Relaxed structures from a DFT study of Si on P's site in free-standing monolayer phosphorene

They can include metastable forms and reference structures, such as a clean host or a free molecule. Learned potentials proposed many of the starting structures, and made any amorphous part.

A slab (P143Si, charge -1), relaxed in r2SCAN+rVV10:
144
Lattice="19.7268 0 0 0 27.5215 0 0 0 18" pbc="T T F"
P 4.931 2.728 7.874
P 8.22 2.73 7.857
P 11.507 2.73 7.857
P 14.796 2.728 7.873
P 0 4.141 7.948
P 3.282 4.194 7.893
P 6.574 4.195 7.877
P 9.864 4.197 7.866
P 13.154 4.195 7.877
P 16.446 4.194 7.893
P 1.641 7.283 7.912
P 4.934 7.303 7.898
P 8.219 7.315 7.887
P 11.508 7.315 7.886
P 14.794 7.303 7.897
P 18.087 7.283 7.912
P 0 8.756 7.917
P 3.28 8.76 7.911
P 6.572 8.78 7.9
P 9.864 8.783 7.897
P 13.156 8.78 7.899
P 16.448 8.76 7.911
P 1.643 11.878 7.912
P 4.929 11.882 7.908
P 8.219 11.886 7.906
P 11.509 11.886 7.906
P 14.799 11.882 7.908
P 18.085 11.878 7.912
P 0 13.349 7.915
P 3.284 13.35 7.913
P 6.572 13.353 7.91
P 9.864 13.355 7.909
P 13.156 13.353 7.91
P 16.443 13.35 7.913
P 1.642 16.467 7.915
P 4.927 16.465 7.912
P 8.218 16.459 7.909
P 11.51 16.459 7.909
P 14.8 16.465 7.912
P 18.086 16.467 7.915
P 0 17.939 7.91
P 3.285 17.936 7.909
P 6.575 17.93 7.907
P 9.864 17.927 7.905
P 13.153 17.93 7.907
P 16.443 17.936 7.909
P 4.929 21.038 7.903
P 8.218 21.034 7.898
P 11.509 21.034 7.898
P 14.799 21.038 7.903
P 1.638 21.059 7.915
P 18.09 21.059 7.915
P 0 22.535 7.906
P 3.291 22.517 7.9
P 6.575 22.504 7.89
P 9.864 22.501 7.887
P 13.153 22.504 7.89
P 16.437 22.517 7.899
P 1.643 25.625 7.903
P 4.923 25.633 7.896
P 8.218 25.621 7.87
P 11.509 25.621 7.87
P 14.805 25.632 7.896
P 18.085 25.626 7.903
P 0.001 27.089 7.944
P 3.281 27.101 7.913
P 6.575 27.091 7.866
P 9.864 27.088 7.856
P 13.152 27.09 7.866
P 16.447 27.101 7.913
P 1.659 2.692 7.97
P 18.068 2.692 7.97
P 6.591 0.419 9.94
P 9.864 0.415 9.934
P 13.137 0.419 9.94
P 8.228 1.883 9.936
P 11.499 1.883 9.936
P 3.306 0.43 9.997
P 16.422 0.43 9.997
P 1.665 1.869 10.047
P 4.953 1.88 9.952
P 14.775 1.88 9.952
P 18.063 1.869 10.047
P 0 4.985 10.026
P 3.301 4.999 9.985
P 6.581 5.009 9.97
P 9.864 5.011 9.959
P 13.146 5.009 9.97
P 16.427 4.999 9.985
P 1.646 6.458 10.002
P 4.937 6.477 9.983
P 8.222 6.479 9.969
P 11.506 6.479 9.969
P 14.79 6.477 9.983
P 18.082 6.458 10.002
P 0 9.581 10.006
P 3.288 9.583 10.001
P 6.577 9.591 9.992
P 9.864 9.594 9.99
P 13.151 9.591 9.992
P 16.44 9.583 10.001
P 1.644 11.052 10.001
P 4.929 11.056 9.996
P 8.219 11.063 9.994
P 11.508 11.063 9.994
P 14.798 11.056 9.996
P 18.084 11.052 10.001
P 0 14.173 10.005
P 3.286 14.173 10.003
P 6.574 14.173 10
P 9.864 14.172 9.999
P 13.154 14.173 10
P 16.441 14.173 10.003
P 1.643 15.644 10.006
P 4.93 15.643 10.002
P 8.219 15.641 9.999
P 11.509 15.641 9.999
P 14.798 15.643 10.002
P 18.084 15.644 10.006
P 0 18.764 10.001
P 3.285 18.762 9.998
P 6.575 18.754 9.995
P 9.864 18.752 9.993
P 13.153 18.754 9.995
P 16.442 18.762 9.998
P 1.644 20.235 10.008
P 4.934 20.227 9.996
P 8.22 20.222 9.991
P 11.507 20.222 9.991
P 14.794 20.227 9.996
P 18.084 20.235 10.008
P 3.289 23.34 9.988
P 6.579 23.338 9.974
P 9.864 23.34 9.969
P 13.149 23.338 9.974
P 16.438 23.34 9.988
P 0 23.364 10.002
P 1.656 24.824 10.003
P 4.937 24.807 9.983
P 8.221 24.807 9.962
P 11.507 24.807 9.962
P 14.791 24.807 9.983
P 18.072 24.824 10.003
Si 0.001 0.311 10.144

A slab (P143Si, charge -1), relaxed in r2SCAN+rVV10:
144
Lattice="19.7268 0 0 0 27.5215 0 0 0 18" pbc="T T F"
P 18.309 2.684 7.287
P 1.741 2.912 7.257
P 0.049 4.33 7.267
P 19.585 27.049 7.327
P 4.97 2.778 7.404
P 3.413 4.341 7.358
P 3.19 27.118 7.448
P 8.266 2.712 7.508
P 6.648 4.204 7.473
P 9.941 4.154 7.532
P 1.691 7.336 7.479
P 4.993 7.349 7.488
P 8.273 7.312 7.518
P 18.105 7.298 7.502
P 0.02 8.775 7.516
P 3.333 8.808 7.512
P 6.645 8.806 7.527
P 9.934 8.756 7.548
P 16.458 8.755 7.543
P 4.857 25.66 7.524
P 6.518 27.117 7.501
P 11.56 2.653 7.586
P 16.557 3.984 7.624
P 13.266 4.06 7.591
P 14.856 7.243 7.55
P 11.564 7.265 7.551
P 13.216 8.717 7.567
P 1.657 11.887 7.554
P 4.951 11.888 7.559
P 8.245 11.886 7.566
P 11.532 11.879 7.567
P 14.811 11.88 7.568
P 18.095 11.884 7.558
P 0.01 13.355 7.567
P 3.302 13.355 7.567
P 6.597 13.354 7.572
P 9.889 13.352 7.575
P 13.17 13.352 7.575
P 16.451 13.352 7.573
P 1.631 16.471 7.585
P 4.917 16.467 7.584
P 8.204 16.466 7.582
P 11.495 16.47 7.581
P 14.787 16.473 7.583
P 18.072 16.473 7.585
P 3.274 17.939 7.585
P 6.559 17.936 7.582
P 9.846 17.936 7.58
P 13.138 17.94 7.581
P 16.429 17.944 7.583
P 19.714 17.943 7.582
P 11.457 21.035 7.569
P 14.763 21.045 7.587
P 1.607 21.059 7.592
P 4.877 21.074 7.59
P 8.166 21.059 7.579
P 18.05 21.062 7.599
P 3.233 22.543 7.579
P 6.526 22.534 7.574
P 9.819 22.516 7.567
P 13.106 22.503 7.568
P 16.399 22.525 7.591
P 19.693 22.53 7.582
P 8.17 25.649 7.552
P 11.47 25.643 7.597
P 14.742 25.631 7.632
P 17.996 25.567 7.616
P 1.541 25.66 7.558
P 9.824 27.109 7.575
P 14.893 2.548 7.695
P 13.114 27.109 7.652
P 16.415 27.076 7.785
Si 19.23 1.198 8.9
P 1.565 2.12 9.329
P 0.063 4.971 9.43
P 3.121 0.546 9.468
P 4.842 1.949 9.491
P 3.354 5.026 9.488
P 1.686 6.462 9.544
P 6.479 0.468 9.564
P 8.165 1.903 9.597
P 6.616 5.016 9.568
P 9.909 4.984 9.616
P 11.579 6.425 9.631
P 14.893 6.375 9.632
P 18.151 6.43 9.575
P 4.986 6.501 9.563
P 8.273 6.466 9.597
P 0.026 9.567 9.619
P 3.318 9.58 9.618
P 6.615 9.586 9.629
P 9.903 9.572 9.641
P 16.468 9.567 9.639
P 1.666 11.043 9.634
P 11.55 11.034 9.649
P 18.109 11.037 9.639
P 4.963 11.051 9.642
P 8.263 11.051 9.649
P 8.166 24.835 9.642
P 4.869 24.872 9.626
P 9.801 0.422 9.657
P 13.104 0.393 9.746
P 11.474 1.871 9.684
P 13.219 4.939 9.651
P 16.555 4.907 9.669
P 13.192 9.561 9.652
P 14.825 11.039 9.653
P 0.001 14.167 9.662
P 3.288 14.166 9.661
P 6.58 14.166 9.664
P 9.87 14.171 9.665
P 13.155 14.174 9.666
P 16.442 14.171 9.665
P 1.643 15.637 9.671
P 4.932 15.635 9.67
P 8.221 15.638 9.669
P 11.51 15.644 9.669
P 14.798 15.643 9.67
P 18.084 15.64 9.672
P 3.263 18.764 9.675
P 6.544 18.767 9.669
P 9.83 18.761 9.667
P 13.123 18.76 9.67
P 16.416 18.764 9.676
P 19.703 18.765 9.675
P 1.619 20.234 9.684
P 4.9 20.239 9.676
P 8.187 20.234 9.668
P 11.474 20.228 9.663
P 14.766 20.23 9.678
P 18.059 20.235 9.691
P 9.799 23.348 9.653
P 13.095 23.309 9.657
P 16.401 23.331 9.688
P 3.223 23.41 9.658
P 6.506 23.389 9.65
P 19.698 23.35 9.682
P 11.46 24.794 9.673
P 14.732 24.78 9.707
P 18.052 24.812 9.735
P 1.568 24.877 9.672
P 14.838 1.767 9.801
P 16.323 0.093 9.96
P 18.19 0.786 10.743

A slab (P143Si, charge -1, net moment 2 μB), relaxed in r2SCAN+rVV10:
144
Lattice="19.7268 0 0 0 27.5215 0 0 0 18" pbc="T T F"
P 1.682 25.601 7.833
P 18.045 25.601 7.833
P 0 27.021 7.834
P 4.935 2.734 7.93
P 8.221 2.74 7.906
P 11.507 2.74 7.907
P 14.793 2.734 7.931
P 9.864 4.21 7.937
P 4.944 25.625 7.888
P 8.226 25.613 7.89
P 11.502 25.613 7.89
P 14.784 25.625 7.889
P 3.306 27.101 7.878
P 6.591 27.09 7.872
P 9.864 27.086 7.874
P 13.137 27.09 7.873
P 16.422 27.102 7.879
P 1.655 2.704 8.026
P 18.072 2.705 8.026
P 0 4.153 8.033
P 3.282 4.196 7.987
P 6.574 4.206 7.951
P 13.154 4.206 7.952
P 16.446 4.197 7.989
P 1.643 7.291 8.042
P 4.934 7.307 8.02
P 8.22 7.316 8.008
P 11.508 7.316 8.009
P 14.794 7.307 8.023
P 18.084 7.291 8.044
P 0 8.759 8.045
P 3.282 8.765 8.041
P 6.574 8.781 8.031
P 9.864 8.784 8.03
P 13.154 8.781 8.033
P 16.445 8.765 8.043
P 1.642 21.041 8.017
P 4.928 21.026 8.012
P 8.218 21.018 7.999
P 11.51 21.018 7.999
P 14.8 21.026 8.012
P 18.085 21.04 8.017
P 0 22.507 7.986
P 3.29 22.5 7.984
P 6.576 22.489 7.966
P 9.864 22.484 7.962
P 13.152 22.489 7.966
P 16.438 22.5 7.985
P 1.644 11.885 8.062
P 4.931 11.886 8.059
P 8.22 11.888 8.058
P 11.508 11.888 8.058
P 14.797 11.886 8.061
P 18.084 11.884 8.063
P 0 13.352 8.069
P 3.287 13.353 8.068
P 6.574 13.355 8.065
P 9.864 13.356 8.065
P 13.153 13.355 8.066
P 16.441 13.353 8.068
P 1.643 16.465 8.07
P 4.929 16.462 8.067
P 8.218 16.459 8.064
P 11.509 16.459 8.065
P 14.798 16.462 8.068
P 18.084 16.465 8.07
P 0 17.932 8.066
P 3.287 17.931 8.062
P 6.575 17.928 8.056
P 9.864 17.925 8.053
P 13.153 17.928 8.056
P 16.441 17.931 8.063
Si 0.001 0.377 9.926
P 3.337 0.372 9.994
P 6.604 0.394 9.967
P 9.864 0.402 9.967
P 13.124 0.394 9.967
P 16.391 0.372 9.995
P 4.961 1.847 9.999
P 14.766 1.847 10
P 8.23 1.869 9.982
P 11.497 1.869 9.983
P 6.578 23.364 10.039
P 9.864 23.358 10.037
P 13.15 23.364 10.04
P 4.946 24.842 10.004
P 8.224 24.828 10.004
P 11.504 24.828 10.004
P 14.782 24.842 10.004
P 1.65 24.875 9.956
P 18.078 24.875 9.956
P 1.708 1.829 10.112
P 18.02 1.829 10.112
P 0.001 4.977 10.123
P 3.302 4.986 10.092
P 6.582 4.985 10.066
P 9.864 4.985 10.053
P 13.145 4.984 10.067
P 16.425 4.986 10.094
P 1.648 6.446 10.129
P 18.079 6.446 10.13
P 4.943 6.458 10.104
P 8.223 6.454 10.089
P 11.504 6.454 10.09
P 14.785 6.457 10.107
P 0.001 9.577 10.144
P 3.289 9.578 10.142
P 6.577 9.581 10.136
P 9.864 9.582 10.136
P 13.15 9.582 10.138
P 16.439 9.579 10.144
P 8.22 11.052 10.149
P 11.507 11.052 10.15
P 3.287 18.78 10.149
P 6.577 18.773 10.144
P 9.864 18.773 10.14
P 13.151 18.773 10.144
P 16.44 18.78 10.15
P 1.644 20.249 10.126
P 4.935 20.245 10.124
P 8.221 20.243 10.115
P 11.507 20.243 10.115
P 14.793 20.245 10.124
P 18.084 20.249 10.126
P 0 23.418 10.052
P 3.287 23.392 10.057
P 16.44 23.392 10.057
P 1.644 11.046 10.153
P 4.932 11.048 10.15
P 14.796 11.049 10.152
P 18.084 11.046 10.154
P 0.001 14.174 10.167
P 3.288 14.173 10.166
P 6.576 14.174 10.165
P 9.864 14.174 10.164
P 13.152 14.174 10.165
P 16.44 14.173 10.167
P 1.644 15.642 10.167
P 4.931 15.643 10.166
P 8.219 15.643 10.164
P 11.508 15.643 10.164
P 14.796 15.643 10.166
P 18.084 15.642 10.167
P 0.001 18.78 10.153

A slab (P143Si, charge -1), relaxed in HSE06:
144
Lattice="19.7035 0 0 0 27.4992 0 0 0 18" pbc="T T F"
P 9.852 4.186 7.849
P 8.21 7.303 7.847
P 11.494 7.303 7.847
P 4.925 2.717 7.867
P 8.21 2.719 7.851
P 11.494 2.719 7.851
P 14.779 2.716 7.868
P 0 4.128 7.927
P 3.277 4.181 7.874
P 6.565 4.184 7.859
P 13.139 4.183 7.86
P 16.427 4.181 7.875
P 1.639 7.271 7.87
P 4.928 7.291 7.856
P 14.776 7.291 7.857
P 18.065 7.271 7.87
P 0 8.743 7.868
P 3.276 8.748 7.862
P 16.428 8.748 7.863
P 6.564 8.768 7.852
P 9.852 8.771 7.851
P 13.14 8.768 7.853
P 1.641 11.871 7.862
P 4.923 11.874 7.859
P 8.209 11.878 7.858
P 11.495 11.878 7.859
P 14.781 11.874 7.86
P 18.063 11.871 7.862
P 0 13.341 7.869
P 3.281 13.342 7.868
P 6.565 13.345 7.866
P 9.852 13.347 7.866
P 13.139 13.345 7.867
P 16.423 13.342 7.868
P 1.64 16.46 7.889
P 4.922 16.458 7.887
P 8.208 16.453 7.886
P 11.496 16.453 7.886
P 14.782 16.458 7.888
P 18.064 16.46 7.89
P 0 17.931 7.896
P 3.282 17.929 7.895
P 6.567 17.923 7.895
P 9.852 17.92 7.894
P 13.137 17.923 7.895
P 16.422 17.929 7.896
P 1.636 21.046 7.921
P 4.922 21.025 7.911
P 8.209 21.021 7.908
P 11.496 21.021 7.908
P 14.781 21.026 7.912
P 18.067 21.046 7.922
P 0 22.521 7.921
P 3.288 22.503 7.914
P 6.567 22.49 7.906
P 9.852 22.486 7.904
P 13.137 22.49 7.906
P 16.416 22.503 7.914
P 1.639 25.6 7.918
P 4.916 25.608 7.914
P 8.208 25.595 7.889
P 11.496 25.596 7.889
P 14.788 25.608 7.914
P 18.064 25.601 7.919
P 3.276 27.075 7.926
P 6.567 27.064 7.879
P 9.852 27.061 7.87
P 13.136 27.064 7.88
P 16.428 27.076 7.927
P 1.657 2.681 7.963
P 18.046 2.68 7.963
P 0 27.064 7.956
P 6.583 0.424 9.937
P 9.852 0.42 9.931
P 13.121 0.424 9.938
P 4.947 1.883 9.939
P 8.218 1.888 9.923
P 11.486 1.888 9.924
P 14.757 1.884 9.94
P 3.297 5.001 9.948
P 6.573 5.011 9.933
P 9.852 5.013 9.923
P 13.131 5.011 9.934
P 16.407 5.001 9.949
P 4.93 6.479 9.935
P 8.212 6.481 9.923
P 11.492 6.48 9.923
P 14.773 6.478 9.936
P 0 9.573 9.942
P 3.284 9.575 9.938
P 6.569 9.583 9.931
P 9.852 9.586 9.93
P 13.135 9.583 9.932
P 16.42 9.575 9.938
P 1.641 11.043 9.937
P 4.923 11.047 9.934
P 14.781 11.047 9.934
P 18.063 11.043 9.937
P 8.209 11.053 9.933
P 11.495 11.053 9.933
P 3.282 14.154 9.949
P 6.566 14.154 9.948
P 9.852 14.153 9.948
P 13.138 14.154 9.949
P 3.301 0.435 9.993
P 16.403 0.435 9.994
P 1.664 1.878 10.037
P 18.04 1.878 10.037
P 0 4.988 9.986
P 1.644 6.46 9.953
P 18.06 6.46 9.953
P 0 14.154 9.951
P 16.422 14.154 9.95
P 1.641 15.623 9.961
P 4.924 15.622 9.959
P 8.209 15.621 9.958
P 11.495 15.621 9.958
P 14.78 15.622 9.96
P 18.063 15.623 9.961
P 0 18.741 9.98
P 3.281 18.739 9.978
P 6.567 18.73 9.977
P 9.852 18.729 9.975
P 13.137 18.73 9.977
P 16.423 18.739 9.979
P 1.642 20.211 9.995
P 4.927 20.202 9.986
P 8.21 20.198 9.983
P 11.493 20.198 9.984
P 14.776 20.202 9.987
P 18.062 20.211 9.996
P 0 23.343 10.005
P 3.285 23.319 9.993
P 6.571 23.316 9.98
P 9.852 23.318 9.976
P 13.133 23.317 9.981
P 16.419 23.319 9.993
P 1.654 24.803 10.007
P 4.93 24.785 9.99
P 8.211 24.785 9.97
P 11.493 24.785 9.97
P 14.773 24.786 9.99
P 18.05 24.804 10.008
Si 0.001 0.311 10.153

A slab (P143Si, charge -2, net moment 1 μB), relaxed in r2SCAN+rVV10:
144
Lattice="19.7268 0 0 0 27.5215 0 0 0 18" pbc="T T F"
P 18.311 2.687 7.289
P 1.747 2.917 7.262
P 0.053 4.332 7.273
P 19.587 27.049 7.323
P 4.977 2.782 7.398
P 3.419 4.344 7.359
P 3.197 27.114 7.436
P 8.268 2.715 7.502
P 6.653 4.208 7.47
P 9.94 4.157 7.532
P 1.697 7.341 7.494
P 8.274 7.317 7.53
P 18.106 7.302 7.521
P 4.999 7.354 7.5
P 0.023 8.778 7.536
P 3.34 8.812 7.529
P 6.649 8.81 7.542
P 8.172 25.642 7.534
P 1.547 25.658 7.542
P 4.863 25.655 7.507
P 6.523 27.112 7.484
P 11.557 2.656 7.582
P 16.556 3.984 7.628
P 13.262 4.063 7.594
P 14.854 7.248 7.57
P 11.561 7.27 7.567
P 13.213 8.72 7.589
P 9.933 8.761 7.566
P 16.458 8.757 7.567
P 1.663 11.885 7.579
P 4.957 11.885 7.581
P 8.247 11.883 7.587
P 11.53 11.877 7.593
P 14.809 11.878 7.598
P 18.096 11.881 7.586
P 0.014 13.35 7.593
P 9.888 13.348 7.597
P 13.167 13.348 7.603
P 16.45 13.347 7.601
P 3.309 13.351 7.589
P 6.601 13.35 7.591
P 1.636 16.46 7.6
P 4.923 16.454 7.595
P 8.206 16.454 7.594
P 11.493 16.458 7.597
P 14.784 16.462 7.602
P 18.073 16.462 7.603
P 3.281 17.925 7.593
P 6.563 17.924 7.588
P 9.845 17.923 7.588
P 13.135 17.927 7.594
P 16.428 17.931 7.598
P 19.717 17.929 7.595
P 1.612 21.049 7.586
P 8.168 21.045 7.571
P 11.455 21.022 7.565
P 14.76 21.033 7.585
P 4.884 21.061 7.581
P 18.051 21.05 7.595
P 3.24 22.53 7.57
P 6.531 22.521 7.561
P 9.818 22.503 7.557
P 13.102 22.49 7.562
P 16.398 22.512 7.586
P 19.695 22.518 7.576
P 11.468 25.636 7.584
P 14.74 25.628 7.623
P 17.996 25.566 7.61
P 9.823 27.103 7.56
P 13.109 27.103 7.641
P 14.889 2.552 7.695
P 16.412 27.073 7.784
Si 19.237 1.197 8.9
P 1.573 2.114 9.334
P 0.068 4.969 9.44
P 3.13 0.541 9.462
P 4.85 1.943 9.49
P 3.361 5.024 9.498
P 6.484 0.461 9.558
P 8.166 1.897 9.599
P 6.619 5.012 9.58
P 9.907 4.979 9.628
P 18.153 6.424 9.593
P 1.693 6.458 9.559
P 4.992 6.497 9.582
P 8.274 6.463 9.619
P 0.031 9.565 9.645
P 3.325 9.577 9.644
P 6.509 23.382 9.646
P 8.167 24.829 9.636
P 4.876 24.865 9.617
P 9.799 0.415 9.652
P 13.099 0.388 9.741
P 11.469 1.865 9.684
P 13.215 4.937 9.663
P 16.556 4.902 9.678
P 11.575 6.421 9.653
P 14.891 6.369 9.65
P 6.618 9.584 9.66
P 9.9 9.569 9.674
P 13.188 9.559 9.683
P 16.468 9.565 9.667
P 1.672 11.038 9.665
P 4.968 11.048 9.674
P 8.263 11.048 9.685
P 11.546 11.032 9.686
P 14.824 11.035 9.687
P 18.112 11.033 9.671
P 0.005 14.166 9.691
P 3.295 14.164 9.691
P 6.583 14.163 9.697
P 9.868 14.168 9.7
P 13.152 14.172 9.7
P 16.442 14.17 9.696
P 1.649 15.633 9.694
P 4.938 15.632 9.696
P 8.222 15.635 9.699
P 11.506 15.641 9.699
P 14.796 15.64 9.698
P 18.087 15.636 9.697
P 3.269 18.761 9.686
P 6.548 18.762 9.684
P 9.828 18.757 9.685
P 13.119 18.757 9.686
P 16.416 18.762 9.689
P 19.707 18.762 9.686
P 1.625 20.23 9.684
P 4.906 20.234 9.68
P 8.188 20.23 9.676
P 11.471 20.223 9.672
P 14.763 20.226 9.683
P 18.061 20.231 9.692
P 9.796 23.341 9.651
P 13.09 23.302 9.655
P 16.4 23.325 9.682
P 19.703 23.345 9.674
P 3.229 23.406 9.65
P 11.456 24.786 9.668
P 14.729 24.77 9.699
P 18.053 24.804 9.725
P 1.574 24.872 9.657
P 14.831 1.761 9.8
P 16.318 0.092 9.959
P 18.19 0.784 10.738

A slab (P143Si, charge -2, net moment 1 μB), relaxed in r2SCAN+rVV10:
144
Lattice="19.7268 0 0 0 27.5215 0 0 0 18" pbc="T T F"
P 8.219 7.306 7.844
P 11.506 7.306 7.84
P 6.573 8.771 7.841
P 9.863 8.774 7.831
P 13.153 8.771 7.834
P 1.644 11.878 7.836
P 4.931 11.881 7.828
P 8.219 11.885 7.817
P 11.507 11.885 7.813
P 14.797 11.882 7.82
P 18.085 11.878 7.832
P 0.001 13.348 7.834
P 3.286 13.349 7.832
P 16.442 13.349 7.825
P 6.573 13.352 7.821
P 9.863 13.354 7.812
P 13.153 13.352 7.814
P 4.929 16.472 7.843
P 8.218 16.466 7.83
P 11.508 16.467 7.827
P 14.798 16.472 7.835
P 18.086 16.475 7.847
P 6.576 17.937 7.848
P 9.863 17.934 7.838
P 13.151 17.937 7.842
P 4.934 2.721 7.895
P 8.22 2.723 7.866
P 11.506 2.723 7.861
P 14.794 2.723 7.883
P 3.283 4.184 7.904
P 6.575 4.188 7.877
P 9.862 4.189 7.858
P 13.151 4.188 7.868
P 16.445 4.186 7.895
P 1.643 7.275 7.884
P 4.935 7.294 7.865
P 14.792 7.295 7.856
P 18.086 7.275 7.88
P 0.001 8.746 7.869
P 3.282 8.751 7.861
P 16.447 8.75 7.854
P 1.643 16.475 7.851
P 0.001 17.946 7.861
P 3.287 17.943 7.86
P 16.441 17.942 7.853
P 4.931 21.045 7.885
P 8.218 21.042 7.87
P 11.507 21.042 7.866
P 14.797 21.046 7.877
P 1.64 21.065 7.903
P 18.089 21.066 7.899
P 0.002 22.54 7.909
P 3.294 22.522 7.903
P 6.576 22.511 7.885
P 9.863 22.508 7.874
P 13.15 22.51 7.878
P 16.435 22.523 7.896
P 1.644 25.633 7.928
P 4.924 25.636 7.918
P 8.218 25.623 7.881
P 11.507 25.623 7.878
P 14.803 25.635 7.909
P 18.086 25.633 7.922
P 3.284 27.104 7.946
P 6.577 27.092 7.889
P 9.863 27.088 7.869
P 13.15 27.091 7.881
P 16.444 27.103 7.936
P 1.661 2.684 7.997
P 18.068 2.686 7.99
P 0.002 4.131 7.96
P 0.001 27.095 7.986
P 8.225 6.495 9.948
P 11.504 6.495 9.944
P 3.291 9.597 9.947
P 6.581 9.605 9.934
P 9.865 9.607 9.927
P 13.147 9.604 9.927
P 16.435 9.597 9.939
P 1.645 11.064 9.935
P 4.934 11.067 9.929
P 8.222 11.075 9.922
P 11.507 11.074 9.918
P 14.793 11.068 9.921
P 18.081 11.064 9.931
P -0.001 14.168 9.931
P 3.29 14.168 9.93
P 6.578 14.168 9.923
P 9.865 14.167 9.917
P 13.15 14.168 9.916
P 16.437 14.168 9.923
P 1.645 15.636 9.94
P 4.935 15.635 9.934
P 8.222 15.635 9.926
P 11.507 15.635 9.923
P 14.793 15.635 9.927
P 18.081 15.636 9.936
P 9.865 18.735 9.947
P 13.148 18.738 9.949
P 3.311 0.433 10.034
P 6.597 0.421 9.971
P 9.865 0.418 9.956
P 13.133 0.421 9.962
P 16.415 0.433 10.024
P 4.96 1.882 9.983
P 8.232 1.886 9.958
P 11.498 1.887 9.954
P 14.769 1.883 9.971
P -0.001 5.004 10.029
P 3.304 5.016 9.99
P 6.586 5.026 9.967
P 9.864 5.026 9.951
P 13.142 5.025 9.96
P 16.422 5.016 9.981
P 1.647 6.474 9.989
P 4.942 6.493 9.967
P 14.785 6.493 9.959
P 18.078 6.475 9.985
P -0.001 9.596 9.952
P -0.001 18.748 9.965
P 3.289 18.746 9.964
P 6.58 18.738 9.956
P 16.437 18.746 9.957
P 1.645 20.217 9.988
P 4.939 20.209 9.974
P 8.224 20.205 9.963
P 11.505 20.205 9.96
P 14.789 20.209 9.966
P 18.081 20.217 9.984
P 3.294 23.33 10.003
P 6.584 23.327 9.984
P 9.865 23.328 9.974
P 13.144 23.327 9.977
P 16.433 23.331 9.996
P -0.001 23.355 10.012
P 1.658 24.813 10.022
P 4.942 24.795 10.005
P 8.224 24.797 9.978
P 11.505 24.796 9.974
P 14.785 24.796 9.996
P 18.068 24.814 10.018
P 1.668 1.872 10.083
P 18.058 1.871 10.075
Si -0.001 0.318 10.188

A slab (P143Si, charge +1), relaxed in HSE06:
144
Lattice="19.7035 0 0 0 27.4992 0 0 0 18" pbc="T T F"
P 1.713 25.603 7.598
P 17.991 25.603 7.598
P 0 26.994 7.555
P 3.34 27.112 7.728
P 16.364 27.112 7.728
P 4.974 25.62 7.769
P 8.229 25.609 7.837
P 11.475 25.609 7.837
P 14.73 25.62 7.769
P 6.609 27.101 7.821
P 13.095 27.101 7.821
P 9.852 27.095 7.854
P 8.208 2.778 8.037
P 11.496 2.778 8.037
P 0 22.499 8.009
P 3.271 22.511 8.025
P 6.565 22.467 7.977
P 9.852 22.452 7.964
P 13.139 22.467 7.977
P 16.433 22.511 8.025
P 4.921 2.754 8.078
P 14.783 2.754 8.078
P 9.852 4.247 8.143
P 1.639 21.047 8.108
P 4.899 21.029 8.096
P 8.202 20.987 8.05
P 11.502 20.987 8.05
P 14.805 21.029 8.097
P 18.065 21.047 8.108
P 1.633 2.687 8.194
P 18.071 2.687 8.194
P 6.554 4.234 8.171
P 13.15 4.234 8.171
P 8.205 16.448 8.244
P 11.499 16.448 8.244
P 0 17.926 8.24
P 3.281 17.924 8.231
P 6.561 17.917 8.209
P 9.852 17.912 8.199
P 13.143 17.917 8.209
P 16.423 17.924 8.231
P 0 4.137 8.3
P 3.252 4.177 8.259
P 16.452 4.177 8.259
P 4.919 7.266 8.346
P 8.207 7.283 8.317
P 11.497 7.283 8.317
P 14.785 7.266 8.346
P 6.557 8.741 8.346
P 9.852 8.749 8.339
P 13.147 8.741 8.346
P 1.642 11.852 8.344
P 4.924 11.852 8.339
P 8.209 11.854 8.334
P 11.495 11.854 8.334
P 14.78 11.852 8.339
P 18.062 11.852 8.344
P 0 13.318 8.322
P 3.282 13.32 8.32
P 6.566 13.322 8.315
P 9.852 13.323 8.313
P 13.138 13.322 8.315
P 16.422 13.32 8.32
P 1.639 16.459 8.26
P 4.918 16.452 8.254
P 14.786 16.452 8.254
P 18.064 16.459 8.26
P 1.641 7.246 8.387
P 18.063 7.246 8.387
P 0 8.709 8.374
P 3.271 8.723 8.368
P 16.433 8.723 8.368
Si 0 0.195 9.692
P 1.626 25.016 9.737
P 18.078 25.016 9.737
P 3.354 0.223 9.882
P 16.35 0.223 9.882
P 6.609 0.314 9.941
P 13.095 0.314 9.941
P 8.22 24.844 9.94
P 11.484 24.844 9.94
P 4.959 24.911 9.89
P 14.745 24.911 9.891
P 9.852 0.347 9.962
P 8.216 1.807 10.046
P 11.488 1.807 10.046
P 6.559 23.402 10.001
P 9.852 23.368 9.999
P 13.145 23.402 10.002
P 3.256 23.53 10.037
P 16.448 23.53 10.037
P 0 23.574 9.999
P 4.941 1.729 10.063
P 14.763 1.729 10.063
P 1.687 1.59 10.196
P 18.017 1.59 10.196
P 9.852 18.815 10.244
P 1.64 20.297 10.215
P 4.927 20.294 10.207
P 8.21 20.287 10.173
P 11.494 20.287 10.173
P 14.777 20.294 10.207
P 18.064 20.297 10.215
P 6.575 4.912 10.302
P 9.852 4.916 10.276
P 13.129 4.912 10.302
P 4.926 15.663 10.347
P 8.209 15.667 10.339
P 11.495 15.667 10.339
P 14.778 15.663 10.347
P 0 18.829 10.285
P 3.283 18.828 10.276
P 6.567 18.819 10.254
P 13.137 18.819 10.254
P 16.421 18.828 10.277
P 0 4.901 10.4
P 3.296 4.909 10.368
P 16.408 4.909 10.368
P 1.646 6.371 10.445
P 4.936 6.384 10.399
P 8.213 6.389 10.365
P 11.491 6.389 10.365
P 14.768 6.384 10.4
P 18.058 6.371 10.445
P 0 9.569 10.442
P 3.284 9.569 10.439
P 6.567 9.566 10.424
P 9.852 9.566 10.419
P 13.137 9.566 10.424
P 16.42 9.569 10.439
P 1.642 11.038 10.427
P 4.927 11.04 10.422
P 8.21 11.038 10.417
P 11.494 11.038 10.417
P 14.777 11.04 10.423
P 18.062 11.038 10.427
P 0 14.193 10.379
P 3.284 14.193 10.378
P 6.569 14.194 10.374
P 9.852 14.197 10.371
P 13.135 14.194 10.374
P 16.42 14.193 10.378
P 1.642 15.661 10.351
P 18.062 15.661 10.351
